Relaxed point defects in NiPtSi2 (P21/m)

Each is one defect in a periodic cell, named by the atoms that it adds and removes. Nearby atoms may have rearranged, and its site needn't be the most stable one. Unless it was free, the lattice is the bulk crystal's, which may come from another functional.

One interstitial He atom (HeNi12Pt12Si24), relaxed in r2SCAN with the lattice free:
49
Lattice="5.2512 -3.5101 5.8999 -10.5892 -0.002 -0.014 -0.002 -10.5169 0.0097" pbc="T T T"
Si -6.161 -7.916 0.448
Si -6.09 -4.366 0.352
Si -6.164 -0.85 0.425
Si -0.872 -7.879 0.501
Si -0.87 -4.395 0.514
Si -0.879 -0.878 0.525
Pt -7.954 -9.646 1.171
Pt -2.661 -9.639 1.18
Pt -7.956 -6.183 1.176
Pt -2.672 -6.13 1.195
Pt -7.96 -2.595 1.169
Pt -2.667 -2.647 1.171
Ni -5.284 -2.528 1.733
Ni -5.289 -9.644 1.794
Ni -0.004 -9.626 1.836
Ni -5.286 -6.221 1.753
Ni -0.007 -6.142 1.838
Ni -0.008 -2.635 1.834
He -6.672 -4.385 2.414
Si -3.746 -11.391 2.462
Si 1.541 -11.39 2.477
Si -3.753 -7.896 2.474
Si 1.566 -7.896 2.481
Si -3.839 -4.379 2.454
Si 1.531 -4.384 2.455
Si -6.893 -9.647 3.408
Si -1.615 -9.645 3.432
Si -1.633 -6.129 3.423
Si -1.634 -2.641 3.408
Si -6.872 -6.237 3.471
Si -6.872 -2.536 3.457
Ni -0.062 -7.886 4.041
Ni -5.346 -11.357 4.1
Ni -0.069 -11.417 4.07
Ni -5.343 -7.947 4.116
Ni -0.07 -4.375 4.051
Ni -5.326 -4.407 4.229
Pt -2.701 -11.406 4.706
Pt 2.59 -11.352 4.741
Pt -2.699 -7.888 4.718
Pt 2.596 -7.933 4.741
Pt -2.705 -4.375 4.697
Pt 2.616 -4.382 4.713
Si 0.819 -13.158 5.399
Si -4.503 -13.129 5.434
Si 0.79 -9.662 5.399
Si -4.493 -6.175 5.44
Si 0.827 -6.11 5.368
Si -4.48 -9.651 5.451

One interstitial H atom (HNi16Pt16Si32), relaxed in r2SCAN with the lattice free:
65
Lattice="-5.2494 -7.032 -5.8917 5.2324 -7.0011 5.8696 -10.5621 -0.0126 -0.0182" pbc="T T T"
Pt -13.164 -6.164 -4.725
Pt -7.896 -6.172 -4.725
Ni -10.519 -6.206 -4.122
Ni -5.239 -6.135 -4.042
Si -8.984 -7.925 -3.445
Si -3.697 -7.909 -3.438
Si -8.995 -4.429 -3.44
Si -3.693 -4.396 -3.431
Si -12.129 -9.663 -2.495
Si -6.854 -9.667 -2.483
Si -12.102 -6.169 -2.484
Si -6.86 -6.148 -2.47
Ni -5.312 -11.44 -1.88
Ni -10.595 -11.382 -1.818
Ni -10.587 -7.923 -1.825
Ni -5.307 -7.908 -1.84
Ni -10.596 -4.421 -1.791
Ni -5.305 -4.39 -1.835
Pt -7.949 -11.424 -1.214
Pt -2.655 -11.404 -1.196
Pt -7.937 -7.91 -1.203
Pt -2.653 -7.899 -1.193
Pt -7.936 -4.392 -1.2
Pt -2.657 -4.418 -1.182
Si -4.445 -9.682 -0.556
Si -4.43 -13.19 -0.542
Si -9.737 -13.097 -0.451
Si -9.727 -9.657 -0.492
Si -9.724 -6.167 -0.495
Si -4.443 -6.149 -0.517
Si -9.733 -2.639 -0.481
Si -4.429 -2.646 -0.503
Si -6.144 -11.492 0.381
Si -6.131 -7.917 0.433
Si -6.14 -4.389 0.447
Si -6.137 -0.9 0.444
Si -0.888 -11.387 0.49
Si -0.873 -7.898 0.473
Si -0.859 -4.395 0.488
Si -0.857 -0.861 0.526
Pt -7.933 -9.65 1.151
Pt -2.688 -9.636 1.165
Pt -7.928 -6.165 1.152
Pt -2.644 -6.126 1.152
Pt -7.926 -2.647 1.155
Pt -2.649 -2.645 1.164
Ni -5.311 -9.802 1.651
Ni -5.268 -6.136 1.743
Ni -0.009 -9.635 1.8
Ni 0.003 -6.154 1.805
Ni -5.277 -2.634 1.777
Ni 0.005 -2.636 1.81
Si -3.746 -7.859 2.434
Si 1.554 -7.897 2.449
Si -3.761 -4.388 2.436
Si 1.559 -4.396 2.44
H -5.316 -8.779 2.911
Si -6.885 -9.699 3.388
Si -1.624 -9.648 3.391
Si -6.868 -6.128 3.392
Si -1.609 -6.148 3.401
Ni -0.06 -7.91 4.04
Ni -5.32 -7.756 4.17
Pt -2.698 -7.907 4.671
Pt 2.618 -7.909 4.675

One interstitial N atom (NNi16Pt16Si32), relaxed in r2SCAN with the lattice free:
65
Lattice="-5.2431 -7.064 -5.8373 5.2431 -7.064 5.8373 -10.591 0 0.0034" pbc="T T T"
Pt -13.174 -6.209 -4.681
Pt -7.877 -6.179 -4.676
Ni -5.222 -6.209 -4.04
Ni -10.52 -6.142 -4.005
Si -3.671 -7.971 -3.407
Si -8.999 -7.948 -3.433
Si -3.684 -4.477 -3.427
Si -8.975 -4.434 -3.393
Si -12.084 -9.715 -2.459
Si -6.877 -9.715 -2.471
Si -12.145 -6.179 -2.426
Si -6.849 -6.225 -2.443
Ni -10.589 -11.494 -1.811
Ni -5.289 -11.405 -1.806
Ni -5.289 -8.025 -1.806
Ni -10.589 -7.935 -1.811
Ni -10.602 -4.408 -1.79
Ni -5.268 -4.706 -1.693
Pt -7.937 -11.469 -1.177
Pt -2.613 -11.464 -1.162
Pt -7.937 -7.96 -1.177
Pt -2.613 -7.966 -1.162
Pt -2.642 -4.404 -1.186
Pt -7.959 -4.465 -1.15
Si -4.426 -2.651 -0.653
Si -9.753 -13.242 -0.477
Si -9.723 -9.715 -0.528
Si -4.405 -9.715 -0.457
Si -9.753 -6.188 -0.477
Si -9.746 -2.651 -0.455
Si -4.416 -13.125 -0.441
Si -4.416 -6.305 -0.441
Si -6.158 -11.457 0.491
Si -0.822 -11.508 0.486
Si -6.158 -7.973 0.491
Si -0.822 -7.921 0.486
Si -6.134 -4.478 0.496
Si -0.858 -4.403 0.485
Si -0.858 -0.898 0.485
Si -6.134 -0.823 0.496
Pt -7.915 -9.715 1.173
Pt -2.595 -9.715 1.208
Pt -7.931 -6.156 1.157
Pt -2.634 -6.187 1.162
Pt -7.916 -2.651 1.152
Pt -2.682 -2.651 1.152
Ni 0.098 -9.715 1.633
Ni -5.294 -2.651 1.661
Ni -5.26 -9.715 1.814
Ni -5.277 -6.224 1.832
Ni 0.022 -6.156 1.797
Ni 0.024 -2.651 1.803
Si -3.732 -7.931 2.445
Si 1.559 -7.889 2.41
Si -3.756 -4.417 2.404
Si 1.572 -4.395 2.43
Si -6.907 -9.715 3.398
Si -6.902 -6.187 3.412
Si -1.606 -6.14 3.395
Si -1.852 -9.715 3.471
N -0.147 -9.715 3.642
Ni -5.358 -7.958 4.047
Ni -0.025 -7.66 4.145
Pt 2.601 -7.962 4.651
Pt -2.716 -7.901 4.688

One interstitial B atom (BNi16Pt16Si32), relaxed in r2SCAN with the lattice free:
65
Lattice="-5.2518 -7.0091 -5.903 5.2522 -7.008 5.9019 -10.5851 0.0002 -0.0178" pbc="T T T"
Pt -13.196 -6.12 -4.727
Pt -7.918 -6.113 -4.712
Ni -10.546 -6.164 -4.121
Ni -5.247 -6.096 -4.018
Si -9.006 -7.873 -3.437
Si -3.688 -7.874 -3.425
Si -9.057 -4.37 -3.45
Si -3.663 -4.347 -3.432
Si -12.133 -9.631 -2.48
Si -6.888 -9.644 -2.467
Si -12.133 -6.114 -2.48
Si -6.888 -6.102 -2.466
Ni -5.308 -11.41 -1.879
Ni -5.308 -4.337 -1.878
Ni -10.617 -11.356 -1.784
Ni -10.608 -7.872 -1.799
Ni -5.308 -7.873 -1.843
Ni -10.617 -4.389 -1.784
Pt -7.965 -11.404 -1.2
Pt -2.645 -11.401 -1.189
Pt -7.961 -7.873 -1.198
Pt -2.644 -7.873 -1.178
Pt -7.965 -4.342 -1.2
Pt -2.645 -4.345 -1.19
Si -4.418 -9.66 -0.571
Si -4.418 -6.086 -0.572
Si -4.43 -13.144 -0.513
Si -9.752 -9.623 -0.471
Si -9.752 -6.123 -0.471
Si -4.43 -2.602 -0.512
Si -9.765 -13.087 -0.423
Si -9.765 -2.658 -0.423
Si -6.161 -11.448 0.401
Si -6.144 -7.874 0.389
Si -6.161 -4.299 0.402
Si -6.147 -0.864 0.447
Si -0.867 -11.374 0.516
Si -0.865 -7.873 0.493
Si -0.866 -4.372 0.515
Si -0.892 -0.864 0.614
Pt -7.974 -9.619 1.16
Pt -2.651 -9.649 1.166
Pt -7.975 -6.126 1.16
Pt -2.651 -6.096 1.165
Pt -7.944 -2.618 1.175
Pt -2.666 -2.625 1.191
Ni -5.319 -9.729 1.598
Ni -5.32 -6.02 1.597
Ni 0 -9.611 1.836
Ni 0 -6.134 1.835
Ni -5.294 -2.574 1.782
Ni 0.005 -2.642 1.884
B -5.514 -7.874 2.396
Si -3.556 -7.872 2.49
Si 1.582 -7.873 2.492
Si -3.807 -4.368 2.453
Si 1.59 -4.39 2.471
Si -6.76 -9.572 3.419
Si -1.618 -9.627 3.418
Si -6.761 -6.171 3.419
Si -1.618 -6.117 3.417
Ni -0.06 -7.873 4.059
Ni -5.372 -7.872 4.371
Pt -2.685 -7.872 4.715
Pt 2.583 -7.872 4.75

One interstitial O atom (Ni16OPt16Si32), relaxed in r2SCAN with the lattice free:
65
Lattice="-5.2627 -7.0216 -5.8822 5.2627 -7.0216 5.8822 -5.3567 7.0216 5.876" pbc="T T T"
Ni -5.25 -6.153 -4.053
Si -3.686 -7.902 -3.436
Si -3.719 -4.425 -3.441
Ni -5.323 -4.39 -1.819
Pt -2.642 -7.904 -1.191
Pt -2.666 -4.434 -1.172
Si -4.464 -6.165 -0.501
Si -4.471 -2.644 -0.464
Si -0.869 -11.417 0.489
Si -0.869 -7.914 0.489
Si -6.165 -4.401 0.468
Si -0.856 -4.394 0.509
Si -6.165 -0.887 0.468
Si -0.856 -0.894 0.509
Pt -2.649 -9.666 1.172
Pt -2.653 -6.123 1.154
Pt -7.941 -2.644 1.187
Pt -2.655 -2.644 1.164
Pt -2.653 0.835 1.154
Pt -7.951 0.868 1.16
Ni 0.018 -9.666 1.806
Ni -5.293 -6.158 1.79
Ni 0.013 -6.157 1.829
Ni -5.288 -2.644 1.805
Ni 0.011 -2.644 1.846
Ni -5.293 0.87 1.79
Si -3.741 -7.857 2.416
Si 1.543 -7.885 2.441
Si -3.76 -4.391 2.45
Si 1.576 -4.408 2.446
Si -3.76 -0.897 2.45
Si -3.741 2.569 2.416
Si -1.611 -9.666 3.39
Si -1.624 -6.17 3.408
Si -6.905 -2.644 3.42
Si -1.606 -2.644 3.421
Si -6.892 0.862 3.41
Si -1.624 0.882 3.408
Ni -0.055 -4.422 4.01
Ni -0.055 -0.866 4.01
Ni -0.06 -7.919 4.064
Ni -5.359 -4.37 4.067
Ni -5.359 -0.918 4.067
Ni -5.306 2.445 4.216
Pt -2.696 -7.945 4.677
Pt 2.596 -7.875 4.71
Pt -2.697 -4.404 4.693
Pt 2.621 -4.406 4.691
Pt -2.697 -0.884 4.693
Pt -2.696 2.657 4.677
Si 0.847 -2.644 5.262
Si -4.487 -6.08 5.437
Si 0.799 -6.144 5.381
Si -4.505 -2.644 5.391
Si -4.487 0.792 5.437
Si -4.47 4.378 5.47
Si -0.892 -4.441 6.306
Si -0.892 -0.847 6.306
Pt -2.691 -2.644 7.036
Pt -2.689 0.866 7.043
Ni 0.022 -2.644 7.325
Si -2.018 -2.644 9.291
O -0.372 -2.644 9.284
Si -1.629 0.871 9.292
Ni -0.044 -0.711 10.098
